Relaxed structures: P63/mmc Ru(0001) on I41md NbP(001)

9 cells of Ru(0001) on 5 of NbP(001), with [1-100] along [1-10]; the film is strained by +0.9% and −2.9% in the plane and +0.7% along its normal. The learned potential PET-MAD placed the film on the substrate, for up to three pairs of terminations. DFT then relaxed up to 6 Å on each side of the interface, with the rest of the substrate held and the rest of the film rigid, and the same atoms of each slab alone.

The interface (Nb25P25Ru54), relaxed in r2SCAN+rVV10:
104
Lattice="3.3343 3.3343 0 -10.0029 6.6686 0 0 0 38.4" pbc="T T F"
P -1.667 1.659 6.634
P -5.001 4.993 6.634
P -1.667 4.993 6.634
P -8.335 8.327 6.634
P -5.001 8.327 6.634
Nb -3.331 3.326 7.517
Nb 0.003 3.326 7.517
Nb -6.665 6.66 7.517
Nb -3.331 6.66 7.517
Nb -6.665 9.994 7.517
P 0.002 1.66 9.454
P -6.667 4.994 9.454
P -3.333 4.994 9.454
P 0.002 4.994 9.454
P -6.667 8.328 9.454
Nb -1.666 3.328 10.42
Nb 1.668 3.328 10.42
Nb -8.335 6.662 10.42
Nb -5 6.662 10.42
Nb -1.666 6.662 10.42
P 0 0 12.31
P -3.334 3.334 12.31
P 0 3.334 12.31
P -6.669 6.669 12.31
P -3.334 6.669 12.31
Nb -1.667 1.667 13.253
Nb 1.667 1.667 13.253
Nb -5.002 5.002 13.253
Nb -1.667 5.002 13.253
Nb -5.001 8.336 13.253
P -4.997 3.335 15.155
P -1.66 3.334 15.153
P 1.681 3.339 15.159
P -8.333 6.668 15.159
P -4.996 6.673 15.153
Nb 0.013 1.679 16.105
Nb -6.662 5.007 16.099
Nb -3.329 5 16.09
Nb 0.009 5 16.098
Nb -6.661 8.33 16.105
P -1.64 1.693 18.032
P 1.674 1.683 18.035
P -4.97 5.044 18.018
P -1.691 4.971 18.013
P -5.005 8.321 18.034
Nb -3.374 3.307 18.958
Nb 0.019 3.379 18.966
Nb -9.98 6.678 18.979
Nb -6.676 6.653 18.972
Nb -3.28 6.697 18.96
Ru -2.314 4.145 21.211
Ru 0.295 4.891 21.248
Ru -6.026 7.871 21.228
Ru -0.44 2.235 21.259
Ru 2.085 3.063 21.287
Ru -4.93 3.428 21.272
Ru -6.736 5.215 21.263
Ru -4.19 6 21.276
Ru -8.623 7.091 21.27
Ru -3.401 3.058 23.346
Ru -1.566 1.195 23.392
Ru 1.027 1.927 23.388
Ru -0.823 3.795 23.359
Ru -5.268 4.896 23.394
Ru -2.672 5.633 23.371
Ru -7.108 6.76 23.358
Ru -4.531 7.492 23.378
Ru -6.371 9.345 23.372
Ru -0.46 2.308 25.49
Ru 2.144 3.04 25.497
Ru -4.895 3.409 25.498
Ru -2.308 4.153 25.495
Ru 0.28 4.899 25.5
Ru -6.759 5.272 25.498
Ru -4.157 6.005 25.494
Ru -8.603 7.116 25.501
Ru -6.013 7.86 25.498
Ru -1.554 1.197 27.66
Ru 1.039 1.938 27.66
Ru -3.407 3.05 27.66
Ru -0.814 3.791 27.66
Ru -5.259 4.902 27.66
Ru -2.666 5.643 27.66
Ru -7.112 6.755 27.66
Ru -4.518 7.495 27.66
Ru -6.371 9.348 27.66
Ru -0.453 2.297 29.819
Ru 2.14 3.038 29.819
Ru -4.899 3.409 29.819
Ru -2.305 4.149 29.819
Ru 0.288 4.891 29.819
Ru -6.751 5.261 29.819
Ru -4.158 6.002 29.819
Ru -8.604 7.113 29.819
Ru -6.01 7.854 29.819
Ru -1.546 1.204 31.887
Ru 1.047 1.945 31.887
Ru -3.398 3.056 31.887
Ru -0.805 3.797 31.887
Ru -5.251 4.909 31.887
Ru -2.658 5.65 31.887
Ru -7.103 6.761 31.887
Ru -4.51 7.502 31.887
Ru -6.362 9.354 31.887

The strained slab of P63/mmc Ru(0001) alone (Ru54), relaxed in r2SCAN+rVV10:
54
Lattice="3.3343 3.3343 0 -10.0029 6.6686 0 0 0 24" pbc="T T F"
Ru -0.432 2.311 6.704
Ru 2.161 3.052 6.704
Ru -4.877 3.422 6.704
Ru -2.284 4.163 6.704
Ru 0.309 4.904 6.704
Ru -6.73 5.275 6.704
Ru -4.137 6.016 6.704
Ru -8.582 7.127 6.704
Ru -5.989 7.868 6.704
Ru -1.526 1.215 8.764
Ru 1.067 1.956 8.764
Ru -3.378 3.068 8.764
Ru -0.785 3.808 8.764
Ru -5.231 4.92 8.764
Ru -2.637 5.661 8.764
Ru -7.083 6.772 8.764
Ru -4.49 7.513 8.764
Ru -6.342 9.366 8.764
Ru -0.424 2.318 10.902
Ru 2.169 3.059 10.902
Ru -4.87 3.429 10.902
Ru -2.276 4.17 10.902
Ru 0.317 4.911 10.902
Ru -6.722 5.282 10.902
Ru -4.129 6.022 10.902
Ru -8.575 7.134 10.902
Ru -5.981 7.875 10.902
Ru -1.525 1.215 13.064
Ru 1.069 1.956 13.064
Ru -3.377 3.067 13.064
Ru -0.784 3.808 13.064
Ru -5.229 4.919 13.064
Ru -2.636 5.66 13.064
Ru -7.082 6.772 13.064
Ru -4.488 7.513 13.064
Ru -6.341 9.365 13.064
Ru -0.423 2.314 15.223
Ru 2.17 3.055 15.223
Ru -4.869 3.426 15.223
Ru -2.276 4.167 15.223
Ru 0.318 4.908 15.223
Ru -6.721 5.278 15.223
Ru -4.128 6.019 15.223
Ru -8.574 7.131 15.223
Ru -5.98 7.872 15.223
Ru -1.516 1.221 17.291
Ru 1.077 1.962 17.291
Ru -3.369 3.074 17.291
Ru -0.775 3.814 17.291
Ru -5.221 4.926 17.291
Ru -2.628 5.667 17.291
Ru -7.073 6.778 17.291
Ru -4.48 7.519 17.291
Ru -6.332 9.372 17.291
